Relaxed structures from a DFT study of a vacancy of Al next to a vacancy of As in AlAs (F-43m)

They can include metastable forms and reference structures, such as a clean host or a free molecule. Learned potentials proposed many of the starting structures, and made any amorphous part.

A periodic cell (127 Al and 127 As atoms), relaxed in HSE06:
254
Lattice="-11.3653 11.3653 11.3653 11.3653 -11.3653 11.3653 11.3653 11.3653 -11.3653" pbc="T T T"
Al 10.987 8.212 -8.211
As 12.809 7.095 -7.095
As 9.886 10.016 -7.095
Al 11.352 5.654 -5.654
Al 8.492 8.532 -5.665
As 7.1 4.264 -4.264
As 12.795 4.255 -4.255
As 9.939 7.11 -4.264
As 7.086 9.957 -4.253
Al 11.363 2.835 -2.835
Al 17.082 2.819 -2.819
Al 5.658 2.85 -2.85
Al 8.515 5.681 -2.84
Al 14.214 5.677 -2.829
Al 5.673 8.521 -2.839
Al 11.355 8.514 -2.82
Al 8.524 11.37 -2.843
Al 5.684 14.205 -2.85
As 7.093 1.427 -1.426
As 12.791 1.421 -1.421
As 18.511 1.413 -1.412
As 4.259 4.269 -1.419
As 9.944 4.264 -1.423
As 15.639 4.256 -1.423
As 7.104 7.109 -1.421
As 12.788 7.099 -1.415
As 4.257 9.944 -1.418
As 9.94 9.949 -1.417
As 7.101 12.788 -1.421
As 4.255 15.63 -1.426
As 1.292 1.262 -1.261
Al 2.727 2.822 -0.126
Al 5.711 -0.011 0.011
Al 11.372 0.001 0
Al 17.072 0.011 -0.011
Al 8.522 2.841 -0.004
Al 14.216 2.842 0.002
Al 5.671 5.689 -0.009
Al 11.364 5.681 0.007
Al 2.833 8.515 -0.006
Al 8.52 8.526 0.005
Al -0.001 11.358 0
Al 5.685 11.359 -0.001
Al 2.851 14.186 -0.01
Al 0.011 17.019 0.011
As -1.261 1.261 1.291
As 4.27 1.479 1.349
As 7.136 -1.416 1.417
As 12.789 -1.42 1.42
As 18.484 -1.411 1.411
As 9.948 1.425 1.416
As 15.635 1.423 1.417
As 1.411 4.246 1.411
As 7.113 4.279 1.409
As 12.79 4.264 1.42
As 4.256 7.103 1.421
As 9.947 7.108 1.421
As 1.42 9.942 1.42
As 7.102 9.945 1.425
As 4.266 12.781 1.423
As 1.416 15.595 1.417
Al 19.909 0.126 2.727
Al -0.126 2.821 2.727
Al 5.73 -2.824 2.825
Al 11.375 -2.842 2.843
Al 17.059 -2.818 2.818
Al 14.215 0.006 2.833
Al 11.37 2.845 2.84
Al 5.7 2.874 2.833
Al 17.057 2.852 2.836
Al 2.818 5.672 2.818
Al 8.526 5.693 2.845
Al 14.206 5.69 2.843
Al -0.006 8.515 2.833
Al 5.676 8.522 2.841
Al 2.842 11.356 2.843
Al 5.688 14.194 2.849
Al 2.825 17.001 2.825
Al 8.545 0.01 2.851
Al 11.359 8.532 2.85
Al 8.523 11.364 2.851
Al -0.01 14.186 2.851
Al 3.154 0.379 3.154
As 7.1 -4.262 4.262
As 12.782 -4.267 4.267
As 18.465 -4.254 4.255
As 4.271 -1.443 4.271
As 9.95 -1.423 4.266
As 15.627 -1.421 4.256
As 7.101 1.426 4.256
As 12.786 1.419 4.257
As 18.462 1.419 4.259
As 1.349 1.48 4.27
As -1.419 4.269 4.259
As 4.255 4.266 4.255
As 9.944 4.262 4.257
As 15.625 4.266 4.26
As 1.421 7.103 4.256
As 7.099 7.106 4.26
As 12.786 7.11 4.263
As -1.419 9.944 4.257
As 4.267 9.948 4.267
As 9.942 9.949 4.27
As 1.423 12.781 4.266
As 7.109 12.788 4.274
As -1.426 15.63 4.256
As 4.262 15.63 4.262
Al 5.691 -5.691 5.691
Al 11.374 -5.698 5.699
Al 17.043 -5.68 5.68
Al 2.825 -2.825 5.73
Al 8.536 -2.849 5.688
Al 14.208 -2.84 5.676
Al 0.011 -0.011 5.712
Al 5.711 0.013 5.711
Al 11.372 0.001 5.685
Al 17.041 0.009 5.671
Al 14.21 2.839 5.673
Al -2.85 2.85 5.659
Al 2.833 2.874 5.7
Al 8.525 2.85 5.684
Al -0.009 5.689 5.671
Al 5.68 5.687 5.68
Al 11.356 5.695 5.677
Al -2.839 8.521 5.673
Al 2.84 8.522 5.676
Al 8.513 8.529 5.692
Al -0.001 11.359 5.685
Al 5.699 11.357 5.699
Al -2.85 14.205 5.684
Al 2.849 14.194 5.688
As 7.108 -7.108 7.108
As 12.772 -7.123 7.124
As 4.262 -4.262 7.101
As 9.942 -4.274 7.109
As 15.624 -4.26 7.1
As 1.416 -1.416 7.136
As 7.11 -1.43 7.111
As 12.785 -1.424 7.102
As -1.427 1.427 7.093
As 4.255 1.426 7.101
As 9.942 1.421 7.101
As 15.622 1.421 7.104
As -4.264 4.264 7.101
As 1.408 4.279 7.113
As 7.101 4.265 7.102
As 12.774 4.253 7.086
As -1.421 7.109 7.104
As 4.26 7.106 7.1
As 9.947 7.107 7.097
As 1.424 9.945 7.102
As -4.253 9.957 7.086
As 7.123 9.958 7.124
As -1.421 12.788 7.101
As 4.274 12.788 7.109
Al 8.546 -5.716 8.546
Al 14.201 -5.692 8.514
Al 11.366 -2.85 8.523
Al 5.688 -2.849 8.536
Al 2.851 0.01 8.545
Al 8.53 0.002 8.53
Al 14.205 -0.004 8.52
Al -0.005 2.841 8.522
Al 11.361 2.843 8.524
Al 5.684 2.85 8.526
Al -2.84 5.681 8.516
Al 2.844 5.693 8.526
Al 8.515 5.707 8.516
Al 14.198 5.666 8.492
Al -5.666 8.533 8.492
Al 0.004 8.526 8.52
Al 5.692 8.529 8.514
Al 11.239 8.639 8.544
Al -2.843 11.37 8.524
Al 2.85 11.364 8.523
Al 11.445 -8.613 8.613
Al 8.613 11.285 8.614
As 7.109 -4.274 9.943
As 12.782 -4.27 9.942
As 4.266 -1.423 9.95
As 9.944 -1.426 9.944
As 1.416 1.425 9.949
As 7.101 1.421 9.942
As 12.781 1.417 9.94
As -1.423 4.265 9.944
As 4.256 4.262 9.944
As 9.939 4.272 9.939
As -4.265 7.11 9.94
As 1.421 7.109 9.947
As 7.096 7.107 9.947
As 12.714 7.096 9.886
As -1.417 9.949 9.94
As 4.27 9.949 9.942
As -7.096 10.017 9.886
As 9.952 -7.146 9.953
As 10.105 10.075 10.105
Al -8.212 8.212 10.987
Al 8.544 8.639 11.239
Al 8.613 -8.613 11.446
Al 5.699 -5.699 11.374
Al 11.354 -5.707 11.354
Al 8.523 -2.85 11.367
Al 2.842 -2.843 11.375
Al -0.001 0.001 11.372
Al 5.685 0.001 11.372
Al -2.835 2.835 11.363
Al 2.839 2.845 11.37
Al 8.524 2.843 11.361
Al -5.654 5.654 11.352
Al 0.007 5.681 11.364
Al 5.676 5.695 11.356
Al -2.82 8.514 11.355
Al 2.85 8.532 11.36
As 9.886 7.096 12.714
As 7.124 -7.124 12.772
As 4.267 -4.267 12.783
As 9.942 -4.27 12.782
As 1.42 -1.42 12.789
As 7.102 -1.424 12.785
As -1.421 1.421 12.791
As 4.257 1.419 12.786
As 9.94 1.417 12.781
As -4.255 4.255 12.795
As 1.42 4.264 12.79
As 7.086 4.253 12.774
As -7.095 7.095 12.809
As -1.416 7.1 12.789
As 4.262 7.11 12.786
Al 8.514 -5.692 14.202
Al 5.676 -2.841 14.208
Al 2.833 0.006 14.215
Al 8.52 -0.004 14.205
Al 0.001 2.842 14.216
Al 5.673 2.839 14.21
Al -2.829 5.677 14.214
Al 2.843 5.69 14.206
Al 8.492 5.666 14.198
As 7.099 -4.26 15.625
As 4.256 -1.421 15.628
As 1.417 1.423 15.635
As 7.104 1.421 15.622
As -1.423 4.256 15.64
As 4.259 4.266 15.625
Al 5.68 -5.68 17.044
Al 5.671 0.009 17.042
Al 2.818 -2.818 17.059
Al -0.011 0.011 17.072
Al -2.819 2.819 17.082
Al 2.836 2.852 17.057
As 4.254 -4.254 18.465
As 1.411 -1.411 18.485
As -1.413 1.413 18.511
As 4.259 1.419 18.462
Al 2.727 0.126 19.909

A periodic cell (127 Al and 127 As atoms, charge -2), relaxed in r2SCAN:
254
Lattice="-11.3575 11.3575 11.3575 11.3575 -11.3575 11.3575 11.3575 11.3575 -11.3575" pbc="T T T"
Al 11.416 8.59 -8.541
As 7.104 7.105 -7.098
As 12.782 7.115 -7.112
As 9.952 9.957 -7.116
As 7.104 12.78 -7.103
Al 5.682 5.685 -5.663
Al 11.359 5.693 -5.687
Al 8.533 8.533 -5.692
Al 5.685 11.361 -5.685
As 12.77 4.263 -4.261
As 9.938 7.104 -4.263
As 7.104 9.939 -4.264
As 4.259 12.778 -4.26
As 7.09 4.25 -4.249
As 4.249 7.086 -4.245
Al 11.359 8.528 -2.852
Al 8.538 11.361 -2.863
Al 11.341 2.844 -2.835
Al 17.044 2.836 -2.837
Al 5.586 2.936 -2.768
Al 2.912 5.598 -2.758
Al 8.5 5.685 -2.845
Al 14.195 5.686 -2.846
Al 5.682 8.503 -2.844
Al 2.843 11.349 -2.837
Al 5.678 14.2 -2.84
Al 2.835 17.053 -2.835
As 6.995 1.439 -1.351
As 12.773 1.423 -1.42
As 18.465 1.421 -1.42
As 9.918 4.257 -1.417
As 15.618 4.265 -1.424
As 1.425 7.067 -1.414
As 7.09 7.09 -1.409
As 12.77 7.101 -1.423
As 4.258 9.929 -1.42
As 9.939 9.939 -1.423
As 7.107 12.774 -1.431
As 4.256 15.62 -1.42
As 1.421 18.476 -1.417
As 1.557 1.557 -1.281
As 4.122 4.122 -1.281
Al 5.587 5.609 -0.095
Al 11.35 0.006 0.005
Al 8.479 2.838 0.002
Al 14.197 2.844 -0.003
Al 11.341 5.676 -0.004
Al 2.836 8.485 -0.002
Al 8.506 8.51 -0.01
Al 14.192 8.518 0.002
Al 0.001 11.349 0.005
Al 5.679 11.349 -0.009
Al 2.835 14.196 -0.003
Al 0.003 17.053 -0.004
Al 0.081 5.598 0.074
Al 5.546 0.134 0.217
As 1.557 4.122 1.284
As 7.072 -1.393 1.437
As 12.777 -1.419 1.418
As 18.462 -1.414 1.418
As 1.487 -1.316 1.401
As -1.387 1.431 1.41
As 9.926 1.421 1.419
As 15.62 1.424 1.417
As 6.995 4.192 1.401
As 12.773 4.261 1.417
As -1.407 7.086 1.41
As 4.248 7.065 1.41
As 9.901 7.068 1.422
As 1.418 9.929 1.42
As 7.092 9.932 1.418
As 12.764 9.929 1.424
As -1.422 12.778 1.421
As 4.255 12.774 1.417
As 1.418 15.62 1.417
As -1.389 18.493 1.422
Al 3.055 0.135 2.706
Al 5.545 2.625 2.707
Al 0.07 2.936 2.749
Al 2.743 5.609 2.749
Al 11.364 -2.845 2.845
Al 17.043 -2.832 2.838
Al 14.201 0.002 2.838
Al 19.901 0.03 2.811
Al 11.35 2.835 2.835
Al 17.044 2.85 2.841
Al 8.446 5.62 2.817
Al -2.824 5.685 2.844
Al 14.194 5.68 2.84
Al -0.006 8.503 2.844
Al 5.649 8.493 2.811
Al 11.332 8.499 2.837
Al 2.829 11.349 2.841
Al -2.846 11.361 2.847
Al 8.511 11.351 2.838
Al -0.002 14.2 2.84
Al 5.676 14.193 2.838
Al 2.844 17.043 2.835
Al -2.82 17.061 2.837
Al 5.69 -2.844 2.852
Al 8.523 -0.012 2.852
As 4.275 -1.393 4.234
As 1.487 1.44 4.157
As 7.072 1.404 4.234
As 4.239 4.192 4.157
As 9.921 4.255 4.246
As 7.08 7.084 4.241
As 7.106 -4.267 4.268
As 12.777 -4.264 4.267
As 9.946 -1.427 4.268
As 15.615 -1.419 4.26
As 12.777 1.422 4.259
As -1.411 4.25 4.252
As 15.619 4.272 4.269
As -4.26 7.105 4.265
As 1.429 7.09 4.252
As 12.773 7.097 4.259
As -1.426 9.939 4.266
As 4.257 9.932 4.254
As 9.931 9.933 4.259
As -4.265 12.78 4.266
As 1.407 12.775 4.269
As 7.098 12.779 4.26
As -1.418 15.621 4.259
As 4.257 15.617 4.259
Al 0.059 0.024 5.608
Al 2.84 2.838 5.64
Al 5.655 5.62 5.608
Al 5.683 -5.685 5.686
Al 11.379 -5.7 5.708
Al 8.53 -2.851 5.692
Al 14.206 -2.85 5.691
Al 2.842 -2.815 5.656
Al 5.69 -0.012 5.685
Al 11.364 -0.004 5.686
Al 8.494 2.837 5.656
Al 14.198 2.845 5.68
Al -2.831 2.851 5.668
Al -5.682 5.704 5.7
Al -0.006 5.685 5.662
Al 11.343 5.677 5.67
Al -2.854 8.533 5.695
Al 2.828 8.51 5.668
Al 8.504 8.504 5.665
Al -0.025 11.361 5.7
Al 5.676 11.351 5.673
Al 11.352 11.355 5.695
Al -2.851 14.208 5.689
Al 2.834 14.196 5.68
As 7.105 -7.098 7.104
As 12.782 -7.103 7.132
As 9.946 -4.267 7.108
As 4.257 -4.245 7.086
As 1.424 -1.405 7.083
As 7.106 -1.427 7.108
As 12.777 -1.426 7.104
As -1.389 1.419 7.063
As 4.258 1.421 7.088
As 9.924 1.421 7.086
As -4.26 4.263 7.101
As 1.421 4.257 7.08
As 7.084 4.255 7.083
As 12.773 4.266 7.097
As -7.097 7.136 7.13
As -1.425 7.104 7.1
As 4.26 7.068 7.062
As 9.932 7.098 7.094
As 1.415 9.939 7.101
As 7.097 9.933 7.093
As -4.278 9.957 7.114
As -7.109 12.788 7.133
As -1.457 12.776 7.13
As 4.259 12.777 7.098
Al 8.546 -5.7 8.541
Al 11.379 -2.867 8.541
Al 5.683 -2.845 8.525
Al 2.844 0.006 8.512
Al 8.524 -0.004 8.525
Al 0.003 2.844 8.503
Al 5.673 2.835 8.512
Al 11.35 2.841 8.512
Al -2.849 5.693 8.521
Al 2.835 5.676 8.503
Al 8.508 5.677 8.505
Al -0.014 8.528 8.521
Al 5.675 8.499 8.494
Al 11.351 8.536 8.513
Al 2.837 11.358 8.518
Al 8.533 11.355 8.514
Al 11.438 -8.591 8.6
Al -5.702 8.59 8.578
Al -2.911 11.381 8.578
As 9.97 -7.103 9.944
As 7.105 -4.264 9.939
As 4.257 -1.419 9.939
As 9.943 -1.426 9.939
As 1.418 1.423 9.935
As 7.098 1.422 9.939
As 12.771 1.419 9.933
As -1.422 4.263 9.932
As 4.256 4.261 9.935
As 9.935 4.266 9.935
As -4.274 7.115 9.944
As 1.416 7.101 9.932
As 7.097 7.097 9.935
As 4.262 9.929 9.926
As 9.946 9.946 9.948
As -1.436 9.953 9.944
As -7.118 10.042 10.006
Al 8.527 8.53 11.347
Al 5.687 11.358 11.348
Al 8.552 -8.515 11.356
Al 5.687 -5.679 11.362
Al 8.529 -2.85 11.368
Al -0.002 0 11.356
Al 5.676 0.002 11.363
Al -2.839 2.839 11.354
Al 2.835 2.844 11.359
Al 8.518 2.845 11.359
Al -5.685 5.686 11.363
Al -0.007 5.686 11.357
Al 5.679 5.68 11.356
Al -2.863 8.543 11.362
Al 2.84 8.518 11.354
Al -8.517 8.558 11.36
As 7.107 -7.097 12.777
As 4.259 -4.257 12.779
As 7.098 -1.419 12.777
As -1.422 1.42 12.778
As 4.255 1.424 12.782
As -4.26 4.26 12.776
As 1.414 4.265 12.78
As 7.107 4.272 12.781
As -7.1 7.11 12.777
As -1.433 7.112 12.777
As 4.259 7.101 12.778
Al 5.676 -2.832 14.205
Al 2.829 0 14.206
Al 0.001 2.836 14.206
Al 5.679 2.85 14.206
Al -2.833 5.673 14.202
Al 2.843 5.678 14.206
As 4.257 -1.414 15.624
As 1.418 1.421 15.627
As -1.415 4.26 15.624
As 4.258 4.261 15.627
Al 2.828 -2.827 17.046
Al -2.828 2.83 17.049
Al 5.649 0.03 17.063
Al 2.836 2.843 17.071
As 1.429 -1.412 18.466
As -1.407 1.43 18.47
Al 2.743 0.092 19.947
Al 0.07 0.092 22.62

A periodic cell (127 Al and 127 As atoms, charge -2), relaxed in HSE06:
254
Lattice="-11.3653 11.3653 11.3653 11.3653 -11.3653 11.3653 11.3653 11.3653 -11.3653" pbc="T T T"
Al 11.364 11.359 -11.359
As 12.785 9.932 -9.932
Al 11.369 8.501 -8.5
Al 8.526 11.352 -8.515
As 7.119 7.085 -7.085
As 12.804 7.077 -7.078
As 9.95 9.928 -7.089
As 7.105 12.783 -7.103
Al 5.71 5.653 -5.653
Al 8.586 8.449 -5.658
Al 5.704 11.34 -5.68
Al 8.523 14.205 -5.683
As 7.139 4.252 -4.251
As 18.457 4.262 -4.261
As 4.269 7.098 -4.26
As 15.601 7.077 -4.28
As 7.136 9.907 -4.264
As 12.785 9.933 -4.261
As 4.272 12.774 -4.266
As 9.943 12.783 -4.259
As 10.016 6.994 -4.242
Al 14.075 5.547 -3.065
Al 5.717 2.839 -2.839
Al 17.008 2.843 -2.844
Al 2.85 5.684 -2.831
Al 5.692 8.513 -2.831
Al 11.368 8.483 -2.844
Al 8.528 11.349 -2.837
Al 2.842 11.365 -2.839
Al 5.684 14.202 -2.843
Al 8.597 5.587 -2.741
As 12.637 1.568 -1.567
As 10.091 4.113 -1.567
As 15.52 4.241 -1.491
As 12.766 6.994 -1.493
As 1.422 1.416 -1.415
As 7.137 1.426 -1.426
As 18.449 1.424 -1.423
As 4.272 4.262 -1.42
As 1.424 7.114 -1.408
As 7.114 7.095 -1.431
As 4.262 9.947 -1.417
As 9.947 9.925 -1.424
As 1.418 12.785 -1.417
As 7.101 12.779 -1.417
As 4.262 15.626 -1.421
Al 11.44 0.083 -0.082
Al 14.111 2.742 -0.073
Al 8.606 2.916 -0.082
Al 11.265 5.587 -0.073
Al 16.974 5.659 -0.062
Al 14.182 8.449 -0.063
Al 5.711 0.022 -0.022
Al 17.03 -0.005 0.006
Al 2.85 2.846 -0.002
Al 19.873 2.838 -0.004
Al -0.002 5.684 0.001
Al 5.698 5.687 0.005
Al 2.838 8.546 0.026
Al 8.518 8.507 0.006
Al 11.361 11.349 -0.004
Al -0.004 11.37 0.016
Al 5.673 11.368 0.014
Al 2.836 14.212 0.007
Al 8.517 14.206 0.007
Al 0.005 17.043 0.007
As 7.112 -1.411 1.412
As 12.776 -1.405 1.406
As 18.469 -1.425 1.425
As 4.269 1.422 1.415
As 9.95 1.426 1.387
As 15.618 1.432 1.41
As 21.303 1.418 1.423
As 1.421 4.264 1.422
As 7.118 4.252 1.406
As 12.775 4.252 1.384
As 18.431 4.265 1.388
As 4.262 7.11 1.427
As 9.955 7.095 1.409
As 15.609 7.085 1.405
As 7.098 9.946 1.425
As 12.788 9.906 1.387
As -1.418 12.789 1.44
As 4.247 12.792 1.438
As 9.941 12.779 1.423
As 1.42 15.627 1.432
As 7.09 15.627 1.434
As -1.416 18.455 1.438
As 1.423 9.979 1.46
Al 5.695 -2.828 2.828
Al 11.375 -2.829 2.829
Al 2.846 0.007 2.835
Al 8.546 0.023 2.813
Al 14.21 -0.004 2.825
Al -0.005 2.843 2.84
Al 11.362 2.839 2.806
Al 17.036 2.831 2.831
Al 5.694 2.851 2.829
Al 2.839 5.691 2.848
Al 8.519 5.687 2.825
Al 14.177 5.653 2.814
Al 11.355 8.513 2.831
Al 2.855 17.061 2.835
Al 17.063 -2.855 2.855
Al -0.011 8.535 2.853
Al 5.668 8.541 2.856
Al -2.847 11.36 2.859
Al 2.816 11.43 2.917
Al 8.51 11.368 2.851
Al 0.003 14.209 2.882
Al 5.658 14.211 2.865
Al -2.78 17.024 2.915
As 7.113 -4.253 4.253
As 12.785 -4.26 4.261
As 4.27 -1.411 4.254
As 9.945 -1.414 4.255
As 15.633 -1.426 4.262
As 1.419 1.421 4.262
As 7.109 1.422 4.255
As 12.785 1.42 4.252
As -1.433 4.266 4.252
As 4.263 4.262 4.261
As 9.944 4.262 4.252
As 15.621 4.261 4.255
As 1.419 7.111 4.268
As 7.097 7.11 4.262
As 12.784 7.098 4.255
As 9.941 9.946 4.262
As -1.41 9.957 4.271
As 4.243 9.962 4.281
As -4.251 12.797 4.271
As 7.086 12.792 4.276
As 4.235 15.645 4.289
As 1.401 12.86 4.372
As -1.351 15.606 4.369
Al 5.689 -5.67 5.669
Al 11.37 -5.684 5.684
Al 2.854 -2.834 5.67
Al 8.531 -2.834 5.678
Al 14.214 -2.847 5.685
Al 0.005 -0.006 5.688
Al 5.689 0.007 5.678
Al 11.37 0.002 5.674
Al 2.84 2.846 5.684
Al 8.525 2.846 5.674
Al 14.207 2.832 5.674
Al -0.01 5.692 5.682
Al 5.676 5.691 5.685
Al 11.355 5.684 5.674
Al 17.041 5.681 5.675
Al -2.846 8.541 5.679
Al 8.498 8.546 5.685
Al 14.204 8.518 5.675
Al 2.811 8.552 5.712
Al -5.667 11.361 5.679
Al 5.607 11.43 5.707
Al 11.363 11.365 5.682
Al -0.1 11.44 5.778
Al -2.769 14.107 5.778
Al 2.702 14.439 5.822
Al 0.222 16.914 5.813
As 12.79 -7.106 7.107
As 9.945 -4.262 7.105
As 7.09 -1.433 7.104
As 12.787 -1.422 7.103
As 4.262 1.421 7.105
As 9.939 1.416 7.101
As -4.264 4.263 7.102
As 1.417 4.267 7.107
As 7.102 4.264 7.103
As 12.782 4.259 7.099
As -7.103 7.105 7.104
As -1.422 7.114 7.104
As 4.256 7.111 7.105
As 9.931 7.114 7.099
As -4.248 9.96 7.113
As 1.41 9.982 7.114
As 7.064 9.979 7.101
As -7.093 12.786 7.104
As 9.941 12.785 7.106
As 4.152 12.86 7.123
As -1.275 12.933 7.253
Al -2.76 11.448 8.449
Al 11.366 -8.527 8.527
Al 8.517 -5.687 8.519
Al 5.659 -2.865 8.52
Al 11.367 -2.84 8.529
Al 2.836 -0.006 8.519
Al 8.517 -0.006 8.525
Al -0.004 2.843 8.527
Al 5.683 2.843 8.528
Al 11.362 2.838 8.523
Al -2.84 5.692 8.519
Al 2.842 5.692 8.534
Al 8.523 5.684 8.526
Al 14.205 5.682 8.519
Al -5.671 8.537 8.514
Al 5.671 8.535 8.534
Al 11.36 8.525 8.522
Al -0.003 8.56 8.526
Al -8.515 11.368 8.519
Al 8.508 11.37 8.528
Al 2.746 11.44 8.623
As 9.941 -7.105 9.946
As 7.086 -4.276 9.939
As 4.247 -1.437 9.939
As 1.418 1.418 9.946
As -1.426 4.264 9.95
As 9.943 4.26 9.948
As -4.256 7.111 9.944
As 1.42 7.114 9.945
As 7.104 7.104 9.948
As 12.784 7.103 9.944
As 9.938 9.943 9.948
As -7.096 9.951 9.944
As -1.416 9.979 9.939
As 4.253 9.957 9.934
As 9.941 -1.422 9.951
As 7.101 1.418 9.951
As 4.271 4.266 9.957
Al -2.819 8.553 11.343
Al 8.51 -2.85 11.363
Al 5.673 -0.013 11.363
Al 2.842 2.84 11.366
Al 8.528 2.838 11.381
Al -5.676 5.688 11.358
Al 0.004 5.692 11.363
Al 5.703 5.68 11.391
Al -8.519 8.531 11.358
Al 2.845 8.541 11.37
Al 8.526 8.515 11.379
As 9.941 -4.261 12.785
As 7.098 -1.425 12.785
As 4.262 1.418 12.784
As 1.421 4.263 12.787
As 7.136 4.265 12.824
As -7.095 7.112 12.776
As -1.42 7.111 12.78
As 4.268 7.104 12.792
Al 8.498 -5.685 14.186
Al 5.668 -2.855 14.191
Al 2.838 -0.025 14.185
Al 0.001 2.837 14.205
Al 5.692 2.831 14.218
Al -2.834 5.688 14.2
Al 2.849 5.681 14.213
As 7.097 -4.261 15.621
As 4.262 -1.426 15.621
As 1.424 1.408 15.617
As -1.42 4.261 15.627
As 4.269 4.261 15.633
Al 2.85 2.832 17.047
Al -2.848 2.847 17.053
As 1.421 -1.422 18.468
